Relaxed structures from a DFT study of these cases:
- a Ga vacancy with added H near the interface of amorphous SiO2 on amorphous InGaZnO4 (model 2)
- a Ga vacancy near the interface of amorphous SiO2 on amorphous InGaZnO4 (model 2)

They can include metastable forms and reference structures, such as a clean host or a free molecule. Learned potentials proposed many of the starting structures, and made any amorphous part.

A periodic cell (Ga19In20O150Si35Zn20, charge -1), relaxed in r2SCAN:
244
Lattice="11 0 0 0 11 0 0 0 26.7144" pbc="T T T"
In 8.383 5.858 0.139
O 3.456 9.139 0.063
In 10.976 9.066 0.086
O 6.974 1.501 0.201
Zn 9.011 1.194 0.258
O 7.209 4.018 0.583
Zn 10.7 3.557 0.673
O 6.636 6.972 0.722
O 6.789 9.549 0.916
O 9.731 10.576 1.014
Zn 5.903 0.248 1.091
Ga 2.514 10.575 1.106
Zn 2.659 7.634 1.244
O 9.694 7.832 1.297
O 3.921 6.299 1.712
O 4.2 0.056 1.81
O 9.498 2.438 1.798
Zn 2.325 2.592 1.81
O 1.437 9.21 1.82
O 0.98 4.101 2.09
O 9.044 5.366 2.128
O 1.596 0.886 2.174
In 8.464 9.28 2.292
Zn 10.666 6.598 2.398
Zn 10.527 0.775 2.49
In 7.868 3.468 2.621
In 5.695 6.689 2.602
O 3.551 3.395 2.978
O 1.453 6.879 2.956
In 2.807 5.296 3.23
O 6.561 2.03 3.365
O 7.443 7.672 3.451
Ga 4.528 10.296 3.494
O 8.91 10.875 3.564
O 6.716 5.101 3.669
Ga 1.6 8.628 3.665
O 3.505 8.786 3.721
O 6.339 10.239 3.745
In 0.04 3.667 3.902
Ga 8.452 6.009 3.883
Zn 4.785 2.434 4.09
Zn 1.883 0.871 4.307
O 0.124 1.677 4.262
O 9.093 4.093 4.444
O 4.413 6.304 4.438
O 10.037 6.758 4.446
O 3.826 0.658 4.507
Ga 7.318 0.719 4.472
O 0.883 10.057 4.634
O 1.531 4.696 5.127
Zn 6.84 8.717 5.1
Zn 10.052 0.148 5.21
Ga 5.695 5.184 5.36
Ga 3.688 7.769 5.477
O 4.521 3.701 5.647
O 1.763 7.827 5.559
O 8.593 1.375 5.707
O 5.013 9.06 5.973
O 6.646 6.767 6.122
O 8.273 9.598 6.054
O 6.108 1.08 6.198
O 2.363 1.856 6.248
Ga 2.744 3.675 6.227
In 0.197 6.382 6.166
In 8.97 3.28 6.486
O 6.953 4.254 6.471
Ga 1.067 9.531 6.491
In 4.262 0.147 6.556
O 0.02 0.049 6.962
O 9.482 5.34 7.136
O 3.946 6.745 7.051
Zn 7.721 0.464 7.331
O 2.676 9.913 7.3
Ga 0.952 1.556 7.442
Zn 5.986 2.771 7.4
O 10.891 3.072 7.391
Ga 7.672 5.815 7.374
O 10.8 8.365 7.405
Zn 5.573 7.779 7.479
Ga 8.98 8.85 7.532
O 2.749 4.262 7.95
O 7.869 2.349 8.162
O 1.022 6.189 8.18
Ga 2.949 6.089 8.421
O 8.162 7.432 8.396
O 4.768 0.312 8.591
O 8.309 10.155 8.722
Zn 0.062 4.501 8.751
O 1.829 1.577 9.078
O 7.09 5.266 9.11
O 5.147 3.056 9.182
Ga 0.597 7.832 9.216
O 5.388 8.518 9.162
In 3.598 9.64 9.181
Zn 2.947 3.234 9.566
O 2.536 7.749 9.621
Ga 8.547 2.731 9.818
O 9.918 1.497 9.864
O 4.121 5.747 9.876
Ga 8.672 6.142 9.864
O 0.508 9.594 9.938
Zn 9.833 10.573 9.92
Ga 5.598 4.652 10.046
O 9.407 4.395 10.17
O 10.293 7.071 10.25
In 7.089 8.949 10.206
Ga 0.584 2.031 10.347
In 5.125 1.243 10.438
O 0.983 3.832 10.481
O 3.487 10.667 11.047
O 7.41 2.092 11.138
Ga 3.586 7.032 11.222
O 7.857 7.147 11.202
O 3.846 2.787 11.302
O 6.1 10.54 11.324
O 8.773 9.743 11.425
In 1.532 10.121 11.689
O 0.733 1.055 11.854
O 6.002 4.699 11.852
Zn 10.91 4.741 11.851
O 5.217 7.747 11.931
O 2.698 5.784 12.257
In 9.663 7.944 12.254
In 7.686 0.344 12.412
O 2.69 8.439 12.383
O 3.325 2.909 12.652
Zn 7.068 3.329 12.732
In 4.506 9.605 12.66
In 6.678 6.421 12.787
O 10.797 6.316 12.872
O 0.192 9.214 13.211
Zn 1.504 7.028 13.282
O 6.254 1.738 13.448
In 1.447 2.031 13.495
O 10.673 3.278 13.588
O 8.301 4.42 13.727
In 3.531 4.857 13.84
O 8.227 7.414 13.853
O 2.051 10.957 13.86
O 5.502 10.41 14.226
O 8.538 10.938 14.162
O 5.301 6.072 14.4
Si 0.937 9.954 14.482
Si 9.496 3.782 14.633
Si 5.626 0.936 14.714
O 2.332 3.348 14.874
O 2.315 6.353 15.048
O 4.147 1.464 15.155
O 10.908 10.873 15.312
Si 8.184 7.717 15.446
O 4.069 8.215 15.489
O 1.518 8.827 15.47
Si 9.332 10.497 15.454
O 8.8 2.596 15.552
Si 5.286 7.164 15.635
O 6.62 8.042 15.731
O 10.179 4.731 15.817
O 9.21 8.909 15.756
Si 3.377 2.644 15.895
Si 2.575 7.697 15.908
O 6.517 1.259 16.035
O 4.421 3.867 16.181
O 8.516 6.535 16.489
Si 7.995 1.629 16.574
O 8.82 0.262 16.777
O 5.04 6.306 16.982
O 2.555 2.111 17.142
Si 9.612 5.526 17.112
Si 4.947 4.77 17.426
O 2.522 7.601 17.519
O 6.385 4.297 17.888
O 7.859 2.205 18.084
O 10.674 6.34 18.05
O 8.929 4.567 18.221
O 0.538 0.842 18.272
Si 1.83 1.818 18.528
O 3.886 4.594 18.623
Si 7.66 3.689 18.653
Si 2.644 7.902 19.094
O 1.323 3.189 19.203
O 9.856 9.78 19.258
O 3.109 9.412 19.444
Si 10.808 0.083 19.507
O 2.92 1.063 19.468
Si 10.928 6.606 19.644
O 3.72 6.935 19.797
O 1.217 7.568 19.764
Si 3.889 5.361 20.058
O 9.919 1.16 20.347
O 7.43 3.726 20.252
Si 2.636 10.7 20.308
O 0.169 5.193 20.43
O 9.756 7.446 20.416
O 1.037 10.608 20.472
Si 1.264 4.004 20.599
Si 9.328 8.996 20.614
O 5.309 5.21 20.759
O 2.695 4.703 20.917
O 7.741 9.045 20.995
Si 6.514 4.385 21.42
Si 9.42 0.607 21.793
O 1.001 2.909 21.767
O 9.89 10.005 21.822
O 3.308 10.833 21.756
O 7.798 0.547 21.888
Si 7.248 10.031 22.217
O 5.837 3.205 22.293
O 7.34 5.425 22.308
O 5.653 9.92 22.269
O 10.058 1.554 22.929
Si 4.388 10.669 22.936
Si 0.478 2.311 23.174
O 9.622 5.014 23.437
O 8.777 7.419 23.378
O 4.915 1.079 23.526
Si 8.252 5.885 23.558
Si 5.302 2.633 23.685
O 7.847 9.761 23.705
O 1.381 1.26 24.039
O 3.935 3.364 24.225
O 0.486 3.523 24.227
O 3.746 9.832 24.153
O 0.935 6.04 24.313
Si 8.849 8.681 24.395
Si 10.777 4.925 24.538
O 6.459 2.883 24.803
O 3.241 7.33 24.828
O 10.293 9.166 24.853
O 7.558 5.662 24.969
Si 3.954 8.716 25.307
Si 2.054 6.398 25.427
O 5.558 8.485 25.43
Si 1.173 1.319 25.669
Si 3.442 3.54 25.758
O 8.118 8.227 25.797
O 2.733 4.976 25.951
O 10.225 4.941 26.082
O 10.753 1.894 26.195
O 2.355 2.389 26.283
O 1.478 10.857 26.275
Si 6.357 2.961 26.426
Si 6.692 8.333 26.549
O 1.3 7.192 26.613
O 4.743 3.204 26.708

A periodic cell (Ga19In20O150Si35Zn20, net moment 1 μB), relaxed in r2SCAN:
244
Lattice="11 0 0 0 11 0 0 0 26.7144" pbc="T T T"
O 3.457 9.118 0.047
In 8.354 5.815 0.103
In 10.966 9.052 0.076
Zn 8.998 1.189 0.249
O 6.958 1.472 0.192
Zn 10.687 3.55 0.642
O 7.208 3.978 0.569
O 6.623 6.933 0.715
O 6.76 9.506 0.918
Zn 5.861 0.194 1.003
O 9.713 10.571 1.009
Ga 2.518 10.535 1.083
Zn 2.652 7.596 1.208
O 9.703 7.841 1.305
Zn 2.325 2.578 1.736
O 3.927 6.281 1.694
O 4.192 0.044 1.809
O 9.508 2.429 1.812
O 1.447 9.18 1.812
O 0.983 4.079 2.044
O 1.583 0.867 2.13
O 9.039 5.361 2.1
In 8.462 9.272 2.281
Zn 10.67 6.589 2.375
Zn 10.517 0.759 2.472
In 7.866 3.468 2.619
In 5.694 6.693 2.601
O 1.461 6.845 2.945
O 3.524 3.354 2.955
In 2.818 5.268 3.197
O 6.571 2.049 3.426
O 7.442 7.686 3.448
Ga 4.541 10.3 3.497
Ga 1.621 8.585 3.649
O 8.921 10.872 3.57
O 6.728 5.107 3.664
O 3.524 8.784 3.723
In 0.036 3.625 3.841
O 6.342 10.256 3.796
Ga 8.461 6.015 3.858
Zn 4.778 2.444 4.072
Zn 1.895 0.768 4.159
O 0.198 1.652 4.302
O 9.114 4.078 4.42
O 4.415 6.291 4.418
O 10.043 6.773 4.416
O 3.801 0.663 4.517
Ga 7.349 0.725 4.483
O 0.894 10.014 4.615
O 1.518 4.659 5.095
Zn 6.868 8.718 5.121
Zn 10.066 0.133 5.194
Ga 5.7 5.178 5.356
Ga 3.715 7.744 5.473
O 4.503 3.716 5.611
O 1.788 7.798 5.558
O 8.616 1.388 5.723
O 5.015 9.056 5.979
In 0.182 6.369 6.146
O 6.647 6.775 6.096
O 8.28 9.617 6.113
Ga 2.736 3.701 6.181
O 6.135 1.043 6.325
In 4.283 0.107 6.545
O 2.525 1.865 6.542
In 9.018 3.303 6.493
O 6.963 4.231 6.457
Ga 1.091 9.483 6.471
O 0.007 10.991 6.944
O 9.484 5.346 7.04
O 4.014 6.696 7.038
Zn 7.819 0.44 7.348
Ga 7.709 5.84 7.313
O 2.679 9.92 7.296
O 10.94 3.031 7.383
O 10.829 8.352 7.431
Ga 0.914 1.475 7.455
Zn 6.137 2.744 7.454
Zn 5.597 7.787 7.506
Ga 9.014 8.866 7.587
O 2.727 4.199 7.973
O 1.077 6.172 8.117
O 7.993 2.344 8.235
Ga 2.986 6.102 8.418
O 8.186 7.429 8.377
O 4.437 0.608 8.66
Zn 3.344 2.405 8.665
Zn 0.645 4.329 8.668
O 8.374 10.169 8.8
O 7.091 5.294 9.011
O 5.457 8.805 9.054
O 1.686 1.474 9.162
O 5.175 3.05 9.238
Ga 0.621 7.816 9.219
In 3.543 9.668 9.206
O 2.53 7.767 9.533
O 4.194 5.873 9.835
Ga 8.559 2.764 9.937
Ga 8.652 6.149 9.854
Ga 5.616 4.725 9.959
O 0.512 9.587 10.017
Zn 9.875 10.616 9.991
O 10.324 7.026 10.248
O 9.916 1.536 10.268
In 7.064 8.976 10.324
In 5.266 1.211 10.544
Ga 0.659 2.1 10.55
O 0.861 3.898 10.549
O 9.161 4.436 10.468
O 3.564 10.625 11.088
O 7.284 2.093 11.159
O 7.883 7.201 11.193
Ga 3.672 6.974 11.289
O 8.825 9.782 11.526
O 6.178 10.556 11.47
O 6.064 4.799 11.711
Zn 10.678 4.853 11.739
In 1.603 10.117 11.724
O 3.973 2.461 11.985
O 5.269 7.812 11.961
O 1.022 1.133 12.06
In 9.714 7.979 12.241
O 2.828 5.648 12.313
O 2.664 8.279 12.276
In 7.849 0.422 12.453
Zn 6.836 3.346 12.74
In 6.747 6.426 12.814
In 4.44 9.6 12.824
O 4.567 3.162 12.926
O 10.762 6.333 12.907
Zn 1.528 6.89 13.194
O 0.271 9.228 13.277
O 6.578 1.636 13.69
O 10.3 3.535 13.656
O 7.957 4.723 13.682
O 9.408 0.737 13.828
O 8.24 7.598 13.843
O 2.535 10.454 13.825
In 0.512 1.908 13.852
In 3.511 4.856 14.026
O 5.659 10.322 14.322
O 5.313 6.105 14.398
Si 1.237 9.786 14.477
O 2.234 2.936 14.574
Si 9.123 4.121 14.635
Si 5.81 0.817 14.875
O 2.256 6.261 15.095
O 0.357 0.017 15.191
Si 9.68 10.952 15.213
O 4.354 1.428 15.287
O 8.929 9.552 15.333
Si 8.187 8.112 15.368
O 8.35 2.977 15.503
O 4.039 8.099 15.623
O 1.454 8.697 15.635
Si 5.328 7.116 15.683
Si 3.244 2.466 15.752
O 9.819 5.033 15.806
O 6.62 8.056 15.786
Si 2.543 7.563 16.013
O 4.052 3.91 16.056
O 6.734 0.997 16.22
O 9.33 0.799 16.527
O 8.921 7.3 16.547
Si 8.082 1.821 16.583
O 2.416 2.009 17.033
O 5.188 6.137 16.974
Si 9.384 5.871 17.122
Si 4.744 4.647 17.373
O 2.499 7.402 17.612
O 5.984 3.778 17.876
O 8.211 5.108 17.946
O 8.116 2.427 18.079
O 10.551 6.155 18.205
O 0.5 0.727 18.28
Si 1.778 1.729 18.478
Si 7.459 3.817 18.559
O 3.666 4.673 18.557
O 1.279 3.1 19.171
Si 2.574 7.819 19.17
O 9.84 9.69 19.295
O 2.9 0.989 19.392
O 3.027 9.347 19.431
Si 10.781 0.006 19.543
Si 10.864 6.5 19.762
O 1.138 7.487 19.817
O 3.643 6.901 19.938
Si 3.799 5.309 20.054
O 7.421 3.846 20.171
Si 2.611 10.659 20.29
O 9.875 1.087 20.353
O 0.131 5.078 20.515
O 9.708 7.364 20.519
O 1.018 10.58 20.515
Si 1.231 3.882 20.594
O 5.248 5.118 20.67
Si 9.296 8.926 20.664
O 2.659 4.578 20.922
O 7.707 8.99 21.016
Si 6.49 4.401 21.382
O 0.983 2.761 21.735
O 3.311 10.818 21.721
Si 9.377 0.553 21.806
O 7.756 0.497 21.888
O 9.856 9.953 21.853
Si 7.211 9.983 22.23
O 5.879 3.192 22.266
O 7.271 5.47 22.278
O 5.619 9.858 22.271
O 10.01 1.502 22.942
Si 4.372 10.649 22.917
Si 0.44 2.244 23.162
O 9.566 4.99 23.405
O 8.765 7.404 23.384
O 4.922 1.061 23.479
Si 8.207 5.879 23.535
Si 5.318 2.612 23.649
O 7.807 9.734 23.724
O 1.352 1.216 24.038
O 3.728 9.832 24.149
O 3.947 3.342 24.187
O 0.449 3.495 24.167
O 0.9 6.012 24.285
Si 8.829 8.664 24.402
Si 10.738 4.894 24.491
O 6.461 2.848 24.784
O 3.209 7.32 24.799
O 7.508 5.643 24.942
O 10.268 9.165 24.854
Si 3.94 8.695 25.282
Si 2.026 6.374 25.391
O 5.543 8.45 25.417
Si 1.159 1.29 25.663
Si 3.44 3.521 25.715
O 8.108 8.192 25.805
O 2.72 4.952 25.905
O 10.19 4.907 26.04
O 10.746 1.878 26.192
O 2.353 2.365 26.253
O 1.463 10.828 26.271
Si 6.346 2.932 26.405
Si 6.673 8.293 26.541
O 1.283 7.162 26.591
O 4.733 3.187 26.679

A periodic cell (Ga19In20O150Si35Zn20, net moment 1 μB), relaxed in r2SCAN:
244
Lattice="11 0 0 0 11 0 0 0 26.7144" pbc="T T T"
O 3.434 9.12 0.045
In 8.369 5.85 0.117
In 10.96 9.056 0.072
Zn 9.005 1.193 0.249
O 6.969 1.498 0.182
Zn 10.698 3.554 0.637
O 7.204 4.006 0.57
O 6.616 6.951 0.718
O 6.76 9.526 0.908
Zn 5.88 0.228 1.019
O 9.711 10.57 1.009
Ga 2.509 10.547 1.095
Zn 2.644 7.608 1.218
O 9.684 7.826 1.284
O 3.913 6.284 1.703
O 4.2 0.036 1.791
O 9.521 2.432 1.808
Zn 2.331 2.571 1.768
O 1.434 9.188 1.82
O 0.993 4.087 2.043
O 9.049 5.357 2.111
O 1.595 0.866 2.16
In 8.448 9.266 2.275
Zn 10.665 6.604 2.38
Zn 10.529 0.743 2.477
In 7.867 3.459 2.595
In 5.688 6.674 2.599
O 3.534 3.357 2.978
O 1.448 6.861 2.964
In 2.8 5.269 3.196
O 6.585 2.006 3.353
O 7.44 7.659 3.448
Ga 4.546 10.28 3.472
O 8.936 10.826 3.586
O 6.721 5.084 3.659
Ga 1.619 8.611 3.658
O 3.526 8.767 3.717
O 6.353 10.217 3.75
In 0.013 3.63 3.822
Ga 8.456 5.996 3.864
Zn 4.807 2.408 4.048
Zn 1.899 0.84 4.261
O 0.15 1.657 4.266
O 9.09 4.065 4.422
O 4.42 6.27 4.437
O 10.033 6.761 4.433
O 3.829 0.641 4.485
Ga 7.342 0.696 4.452
O 0.909 10.038 4.644
O 1.519 4.648 5.071
Zn 6.859 8.703 5.098
Zn 10.096 0.153 5.212
Ga 5.716 5.152 5.35
Ga 3.72 7.748 5.464
O 4.553 3.655 5.619
O 1.789 7.812 5.567
O 8.599 1.325 5.712
O 5.028 9.048 5.979
Ga 2.756 3.639 6.132
In 0.229 6.348 6.109
O 6.687 6.742 6.112
O 6.108 1.063 6.19
O 8.216 9.588 6.162
O 2.407 1.817 6.315
In 4.264 0.137 6.535
In 8.966 3.224 6.463
O 6.966 4.214 6.477
Ga 1.103 9.508 6.495
O 0.034 0.012 6.984
O 9.527 5.273 7.054
O 3.994 6.754 7.053
Zn 7.696 0.377 7.323
Ga 7.737 5.792 7.337
O 2.69 9.936 7.33
Zn 5.988 2.728 7.384
O 10.859 2.965 7.418
Ga 0.973 1.504 7.477
Zn 5.629 7.766 7.468
O 10.842 8.373 7.454
Ga 9.021 8.845 7.594
O 2.79 4.286 7.826
O 1.026 6.162 8.124
O 7.842 2.258 8.191
Ga 2.938 6.096 8.372
O 8.311 7.349 8.405
O 4.833 0.297 8.582
Zn 0.015 4.487 8.635
O 8.34 10.116 8.819
O 7.073 5.283 9.042
O 1.793 1.55 9.173
Ga 0.633 7.823 9.207
O 5.472 8.485 9.167
In 3.679 9.589 9.164
O 5.012 3.045 9.262
Zn 2.979 3.128 9.31
O 2.543 7.749 9.555
Ga 8.531 2.71 9.826
O 4.059 5.724 9.873
Ga 8.71 6.092 9.86
O 9.418 4.351 9.977
Ga 5.596 4.713 9.957
Zn 9.845 10.587 9.986
O 0.464 9.541 10.079
O 9.918 1.516 10.176
O 10.475 6.871 10.304
In 7.096 8.92 10.329
In 5.247 1.185 10.421
O 1.128 3.897 10.357
Ga 0.617 2.122 10.495
O 3.573 10.643 11.012
O 7.299 2.107 11.12
O 7.969 7.129 11.212
Ga 3.645 6.979 11.252
O 6.171 10.537 11.43
Zn 0.467 5.271 11.492
O 8.815 9.735 11.539
O 6.087 4.788 11.7
In 1.631 10.172 11.699
O 3.936 2.527 11.87
O 0.98 1.18 12.022
O 5.283 7.753 11.951
O 2.659 5.705 12.289
In 9.745 7.951 12.271
O 2.738 8.348 12.28
In 7.81 0.414 12.422
Zn 6.821 3.329 12.738
In 4.493 9.614 12.742
In 6.771 6.398 12.83
O 4.496 3.203 12.854
O 10.891 6.353 12.908
Zn 1.564 7.128 13.341
O 0.33 9.194 13.299
O 6.531 1.637 13.661
O 7.952 4.697 13.682
O 9.335 0.676 13.798
O 10.269 3.438 13.802
O 2.505 10.564 13.785
In 0.548 1.913 13.86
O 8.296 7.554 13.864
In 3.439 4.894 13.993
O 5.625 10.325 14.295
O 5.257 6.119 14.371
Si 1.253 9.857 14.481
O 2.255 2.995 14.559
Si 9.086 4.086 14.682
Si 5.776 0.819 14.855
O 2.266 6.349 15.115
O 0.323 0.061 15.165
Si 9.64 10.952 15.197
O 4.333 1.449 15.281
Si 8.209 8.087 15.384
O 8.974 9.514 15.372
O 8.219 3.014 15.563
Si 5.331 7.121 15.667
O 4.071 8.138 15.669
O 6.626 8.056 15.726
O 1.52 8.803 15.665
Si 3.247 2.508 15.751
O 9.776 5.026 15.839
O 4.056 3.942 16.057
Si 2.573 7.636 16.057
O 6.697 0.956 16.204
O 9.294 0.819 16.497
Si 8.021 1.806 16.596
O 8.873 7.276 16.603
O 2.391 2.045 17.014
O 5.232 6.142 16.961
Si 9.363 5.849 17.166
Si 4.753 4.667 17.376
O 2.499 7.445 17.645
O 5.966 3.778 17.905
O 8.222 5.062 18.009
O 8.054 2.368 18.11
O 10.546 6.159 18.226
O 0.487 0.753 18.274
Si 1.766 1.756 18.468
O 3.661 4.728 18.548
Si 7.439 3.778 18.593
O 1.274 3.124 19.171
Si 2.572 7.848 19.209
O 9.844 9.708 19.297
O 2.895 1.012 19.372
Si 10.775 0.033 19.544
O 3.027 9.373 19.465
Si 10.86 6.514 19.78
O 1.132 7.505 19.839
O 3.641 6.926 19.97
Si 3.803 5.332 20.058
O 7.405 3.803 20.205
Si 2.608 10.701 20.299
O 9.864 1.109 20.352
O 0.136 5.095 20.538
O 9.701 7.383 20.526
O 1.016 10.623 20.518
Si 1.235 3.896 20.601
O 5.257 5.131 20.658
Si 9.292 8.947 20.665
O 2.667 4.587 20.92
O 7.701 9.016 21.01
Si 6.473 4.393 21.396
O 0.993 2.769 21.736
O 3.309 10.876 21.727
Si 9.372 0.573 21.808
O 7.751 0.518 21.894
O 9.853 9.974 21.853
Si 7.203 10.004 22.229
O 5.83 3.195 22.27
O 7.258 5.455 22.297
O 5.61 9.884 22.267
O 10.013 1.517 22.943
Si 4.364 10.667 22.927
Si 0.446 2.255 23.165
O 9.564 5 23.409
O 8.745 7.411 23.377
O 4.918 1.065 23.52
Si 8.2 5.882 23.544
Si 5.297 2.622 23.665
O 7.8 9.745 23.719
O 1.355 1.225 24.042
O 3.71 9.828 24.138
O 3.926 3.35 24.202
O 0.452 3.508 24.166
O 0.896 6.023 24.289
Si 8.817 8.67 24.397
Si 10.736 4.904 24.494
O 6.451 2.881 24.783
O 3.203 7.32 24.804
O 10.259 9.164 24.849
O 7.515 5.653 24.959
Si 3.925 8.701 25.283
Si 2.019 6.38 25.4
O 5.529 8.464 25.418
Si 1.159 1.297 25.667
Si 3.43 3.529 25.732
O 8.094 8.203 25.799
O 2.707 4.959 25.921
O 10.192 4.915 26.044
O 10.742 1.887 26.183
O 2.349 2.369 26.266
O 1.454 10.835 26.28
Si 6.347 2.958 26.405
Si 6.662 8.309 26.539
O 1.274 7.17 26.599
O 4.732 3.201 26.687

A periodic cell (Ga19In20O150Si35Zn20, net moment 1 μB), relaxed in r2SCAN:
244
Lattice="11 0 0 0 11 0 0 0 26.7144" pbc="T T T"
In 8.382 5.849 0.128
In 10.966 9.039 0.067
O 3.446 9.094 0.057
Zn 9.009 1.175 0.243
O 6.976 1.49 0.165
O 7.212 4.002 0.57
Zn 10.7 3.539 0.653
O 6.626 6.95 0.716
O 6.764 9.525 0.905
Zn 5.889 0.234 1.021
O 9.718 10.55 0.999
Ga 2.512 10.53 1.091
Zn 2.648 7.585 1.221
O 9.686 7.801 1.274
O 3.916 6.261 1.698
O 4.203 0.027 1.775
O 9.511 2.411 1.794
Zn 2.337 2.552 1.781
O 1.435 9.169 1.811
O 0.996 4.067 2.064
O 9.054 5.343 2.112
O 1.596 0.849 2.152
In 8.451 9.246 2.267
Zn 10.669 6.581 2.378
Zn 10.526 0.734 2.468
In 7.874 3.445 2.598
In 5.692 6.661 2.589
O 3.548 3.35 2.973
O 1.451 6.839 2.962
In 2.808 5.252 3.207
O 6.572 1.994 3.329
O 7.443 7.647 3.445
Ga 4.54 10.265 3.451
Ga 1.616 8.593 3.647
O 8.918 10.819 3.562
O 6.723 5.073 3.652
O 3.522 8.754 3.713
O 6.339 10.196 3.756
In 0.043 3.618 3.861
Ga 8.457 5.986 3.859
Zn 4.806 2.403 4.059
Zn 1.889 0.82 4.261
O 0.14 1.633 4.253
Ga 7.325 0.688 4.438
O 9.107 4.062 4.418
O 4.423 6.264 4.42
O 10.033 6.75 4.435
O 3.824 0.63 4.458
O 0.894 10.015 4.62
O 1.541 4.634 5.115
Zn 6.848 8.691 5.104
Zn 10.066 0.123 5.189
Ga 5.708 5.154 5.342
Ga 3.708 7.725 5.463
O 4.545 3.656 5.645
O 1.782 7.794 5.559
O 8.593 1.329 5.681
O 5.01 9.017 5.998
O 6.107 1.067 6.146
In 0.224 6.334 6.113
O 6.67 6.746 6.104
O 8.226 9.595 6.135
Ga 2.757 3.609 6.209
O 2.394 1.784 6.29
In 8.976 3.22 6.448
O 6.995 4.229 6.431
In 4.26 0.132 6.495
Ga 1.079 9.485 6.47
O 3.975 6.664 7.023
O 10.997 10.977 6.953
O 9.534 5.271 7.088
Zn 7.699 0.39 7.299
Zn 6.005 2.754 7.315
Ga 7.741 5.798 7.31
O 2.668 9.934 7.281
Ga 0.951 1.462 7.45
O 10.876 2.957 7.36
O 10.831 8.34 7.442
Zn 5.587 7.718 7.479
Ga 9.015 8.858 7.58
O 2.752 4.168 7.95
O 1.042 6.131 8.12
O 7.887 2.263 8.163
Ga 2.945 6.014 8.373
O 8.27 7.376 8.38
O 4.849 0.262 8.52
Zn 0.085 4.423 8.619
O 8.295 10.111 8.804
O 7.094 5.292 9.029
O 1.737 1.453 9.129
O 5.184 3.087 9.106
In 3.647 9.612 9.104
Ga 0.618 7.776 9.193
O 5.399 8.431 9.183
Zn 3.028 3.007 9.467
O 2.54 7.746 9.522
Ga 8.552 2.692 9.813
O 4.126 5.752 9.838
Ga 8.674 6.1 9.819
Ga 5.626 4.689 9.952
Zn 9.776 10.569 10.011
O 9.915 1.483 10.112
O 9.387 4.357 10.088
O 0.368 9.465 10.095
In 5.333 1.249 10.279
O 10.415 6.853 10.27
In 7.049 8.904 10.3
O 1.003 3.854 10.369
Ga 0.616 2.054 10.464
O 3.489 10.556 10.967
O 7.325 2.09 11.113
Ga 3.722 7.095 11.106
O 3.663 2.199 11.185
O 7.931 7.107 11.199
O 6.096 10.558 11.334
Zn 0.045 5.118 11.431
O 8.733 9.717 11.547
O 6.013 4.745 11.747
In 1.583 10.106 11.653
O 5.313 7.811 11.939
O 0.887 1.092 12.006
O 2.725 5.859 12.208
In 9.69 7.944 12.244
O 2.726 8.301 12.264
O 3.063 4.402 12.357
In 7.637 0.362 12.465
Zn 6.961 3.364 12.675
In 4.456 9.665 12.69
In 6.75 6.395 12.816
O 10.817 6.309 12.872
Zn 1.472 7.127 13.27
O 0.35 9.109 13.314
O 6.322 1.813 13.609
O 8.056 4.715 13.643
O 9.098 0.641 13.833
In 0.749 1.974 13.805
O 10.33 3.384 13.79
O 2.508 10.559 13.751
O 8.246 7.583 13.869
In 3.507 4.996 14.237
O 5.717 10.412 14.165
O 5.297 6.201 14.436
Si 1.245 9.876 14.455
O 2.341 2.998 14.659
Si 9.165 4.08 14.663
Si 5.768 0.887 14.821
O 0.286 0.113 15.025
O 2.254 6.455 15.102
Si 9.609 10.959 15.17
O 4.326 1.377 15.4
Si 8.231 8.095 15.4
O 9.082 9.47 15.427
O 8.265 3.044 15.556
Si 5.367 7.21 15.733
O 4.09 8.205 15.713
O 1.536 8.907 15.709
O 9.872 5.004 15.83
O 6.653 8.152 15.795
Si 3.3 2.497 15.852
O 6.75 0.983 16.123
O 4.128 3.946 16.122
Si 2.577 7.729 16.076
O 9.33 0.821 16.495
Si 8.065 1.819 16.57
O 8.857 7.207 16.582
O 5.244 6.196 17.003
O 2.438 2.083 17.114
Si 9.426 5.819 17.155
Si 4.801 4.714 17.441
O 2.506 7.479 17.656
O 6.015 3.829 17.947
O 8.322 5.012 18.025
O 8.054 2.343 18.099
O 10.598 6.184 18.215
O 0.503 0.78 18.306
Si 1.773 1.783 18.541
Si 7.494 3.763 18.616
O 3.682 4.751 18.582
O 1.272 3.16 19.212
Si 2.584 7.873 19.227
O 9.839 9.729 19.295
O 2.892 1.043 19.455
O 3.037 9.399 19.483
Si 10.774 0.045 19.559
Si 10.873 6.538 19.78
O 1.147 7.526 19.857
O 3.658 6.95 19.984
Si 3.816 5.357 20.096
O 7.435 3.794 20.224
Si 2.602 10.707 20.342
O 9.865 1.123 20.368
O 9.699 7.401 20.506
O 1.007 10.616 20.536
Si 1.236 3.932 20.64
O 0.137 5.128 20.556
O 5.276 5.139 20.674
Si 9.286 8.961 20.66
O 2.671 4.624 20.953
O 7.695 9.026 21.005
Si 6.489 4.385 21.408
Si 9.368 0.581 21.82
O 0.99 2.797 21.764
O 3.293 10.86 21.773
O 7.748 0.524 21.901
O 9.847 9.98 21.852
Si 7.201 10.007 22.233
O 5.831 3.186 22.267
O 7.272 5.444 22.31
O 5.608 9.884 22.274
O 10.013 1.52 22.955
Si 4.369 10.662 22.954
Si 0.446 2.256 23.185
O 9.576 4.997 23.422
O 8.75 7.409 23.373
O 4.931 1.06 23.535
Si 8.213 5.879 23.555
Si 5.304 2.621 23.67
O 7.807 9.744 23.717
O 1.36 1.219 24.044
O 3.931 3.345 24.202
O 0.455 3.499 24.195
O 3.719 9.825 24.165
O 0.906 6.013 24.288
Si 8.825 8.668 24.394
Si 10.744 4.899 24.512
O 6.463 2.892 24.779
O 3.214 7.307 24.801
O 10.271 9.156 24.84
O 7.529 5.657 24.969
Si 3.935 8.684 25.294
Si 2.03 6.368 25.4
O 5.539 8.45 25.413
Si 1.169 1.284 25.672
Si 3.437 3.517 25.735
O 8.103 8.209 25.797
O 2.713 4.948 25.923
O 10.204 4.912 26.061
O 10.754 1.871 26.192
O 2.36 2.355 26.268
O 1.468 10.818 26.27
Si 6.358 2.955 26.403
Si 6.671 8.307 26.538
O 1.281 7.158 26.595
O 4.742 3.191 26.684
